Relaxed crystal structures

NaHSO4·H2O (Cc), relaxed in r2SCAN:
{"group": "Cc", "cell": {"a": 7.234, "b": 8.192, "c": 7.735, "beta": 108.59}, "sites": [["Na", "4a", 0, 0.5028, 0], ["S", "4a", -0.0367, 0.1702, 0.2378], ["O", "4a", 0.0918, 0.0635, 0.4046], ["O", "4a", 0.853, 0.0557, 0.0971], ["O", "4a", 0.1058, 0.2627, 0.1817], ["O", "4a", 0.8403, 0.2735, 0.3087], ["O", "4a", -0.0241, 0.6519, 0.2453], ["H", "4a", 0.0068, 0.0192, 0.472], ["H", "4a", 0.0867, 0.7257, 0.2716], ["H", "4a", 0.8575, 0.7168, 0.218]]}

H2SO4 (C2/c), relaxed in r2SCAN:
{"group": "C2/c", "cell": {"a": 8.173, "b": 4.703, "c": 9.579, "beta": 122.28}, "sites": [["S", "4e", 0, 0.3217, 0.25], ["O", "8f", 0.1483, 0.5215, 0.3886], ["O", "8f", 0.0891, 0.1649, 0.18], ["H", "8f", 0.2427, 0.5986, 0.3632]]}

(H3O)HSO4 (P-1), relaxed in r2SCAN:
{"group": "P-1", "cell": {"a": 4.595, "b": 5.599, "c": 7.69, "alpha": 94.92, "beta": 91.48, "gamma": 89.09}, "sites": [["S", "2i", 0.6864, 0.7965, 0.2669], ["O", "2i", 0.8695, 0.734, 0.4301], ["O", "2i", 0.3887, 0.7971, 0.3212], ["O", "2i", 0.7564, 0.6147, 0.1252], ["O", "2i", 0.7657, 0.0392, 0.2222], ["O", "2i", 0.2571, 0.2715, 0.185], ["H", "2i", 1.0796, 0.7306, 0.4026], ["H", "2i", 1.0891, 0.1684, 0.2071], ["H", "2i", 0.4471, 0.1893, 0.2074], ["H", "2i", 0.2478, 0.3196, 1.0587]]}

Na3(HSO4)(SO4)·2H2O (P1), relaxed in r2SCAN:
{"group": "P1", "cell": {"a": 5.708, "b": 7.558, "c": 5.5, "alpha": 94.05, "beta": 104.15, "gamma": 108.32}, "sites": [["Na", "1a", 0, 0, 0], ["Na", "1a", 0.3246, 0.7973, 0.7153], ["Na", "1a", 0.6882, 0.1808, 0.3011], ["S", "1a", 0.3207, 0.2189, 0.6317], ["S", "1a", 0.6814, 0.7757, 0.3803], ["O", "1a", 0.3785, 0.1408, 0.8658], ["O", "1a", 0.6341, 0.85, 0.1382], ["O", "1a", 0.2773, 0.0829, 0.4087], ["O", "1a", 0.7295, 0.9268, 0.5916], ["O", "1a", 0.1206, 0.303, 0.6118], ["O", "1a", 0.8949, 0.7015, 0.4134], ["O", "1a", 0.5744, 0.3851, 0.6401], ["O", "1a", 0.443, 0.6167, 0.385], ["O", "1a", 0.9849, 0.3088, 0.0735], ["O", "1a", 0.0349, 0.6991, 0.9591], ["H", "1a", 0.9892, 0.3272, 0.9017], ["H", "1a", 0.025, 0.6863, 0.1317], ["H", "1a", 0.135, 0.4112, 0.1779], ["H", "1a", 0.8812, 0.6006, 0.8556], ["H", "1a", 0.521, 0.4822, 0.5306]]}

AgH3SO5 (P1), relaxed in r2SCAN:
{"group": "P1", "cell": {"a": 5.989, "b": 6.657, "c": 6.849, "alpha": 81.19, "beta": 94.59, "gamma": 114.92}, "sites": [["Ag", "1a", 0.845, 0.76, 0.121], ["Ag", "1a", 0.0125, 0.2899, 0.7413], ["S", "1a", 0.1504, 0.373, 0.205], ["S", "1a", 0.7989, 0.7182, 0.6402], ["O", "1a", 0.1334, 0.2221, 0.0651], ["O", "1a", 0.8384, 0.8707, 0.7881], ["O", "1a", 0.142, 0.2385, 0.4158], ["O", "1a", 0.8119, 0.8506, 0.4384], ["O", "1a", 0.3839, 0.5698, 0.2028], ["O", "1a", 0.5638, 0.5237, 0.6631], ["O", "1a", 0.938, 0.4316, 0.1903], ["O", "1a", 0.0075, 0.6471, 0.6542], ["O", "1a", 0.6344, 0.2095, 0.4982], ["O", "1a", 0.3146, 0.8608, 0.3889], ["H", "1a", 0.7325, 0.2986, 0.3822], ["H", "1a", 0.571, 0.3061, 0.5487], ["H", "1a", 0.3761, 0.7645, 0.3334], ["H", "1a", 0.1941, 0.7695, 0.5024], ["H", "1a", 0.4547, 0.0055, 0.4365], ["H", "1a", 1.0046, 1.0767, 0.4213]]}
